Relaxed point defects in Y3Pa3Hf2O16 (C222)

Each is one defect in a periodic cell, named by the atoms that it adds and removes. Nearby atoms may have rearranged, and its site needn't be the most stable one. Unless it was free, the lattice is the bulk crystal's, which may come from another functional.

One interstitial He atom (HeHf2O16Pa3Y3), relaxed in r2SCAN with the lattice free:
25
Lattice="0 0 -5.3182 -5.3596 -5.3201 0 -0.0172 10.6575 0" pbc="T T T"
Hf -2.617 -0.034 -5.307
Hf -2.754 5.316 -5.307
O -3.905 1.123 -4.163
O -1.467 4.159 -4.163
O -1.551 -1.262 -4.083
O -3.821 6.544 -4.083
O -1.309 1.418 -3.9
O -4.063 3.864 -3.9
O -4.157 -1.478 -3.796
O -1.215 6.76 -3.796
Pa -5.366 -0.019 -2.671
Pa -2.686 2.641 -2.705
Y -5.374 5.31 -2.657
Pa -2.694 7.97 -2.619
O -4.193 1.461 -1.561
O -1.179 3.821 -1.561
O -4.057 -3.892 -1.418
O -1.315 9.175 -1.418
O -3.893 -1.151 -1.183
O -1.577 1.2 -1.232
O -3.794 4.083 -1.232
O -1.479 6.433 -1.183
Y -0.005 2.628 -0.004
Y -5.366 2.655 -0.004
He -5.374 5.31 -0.008
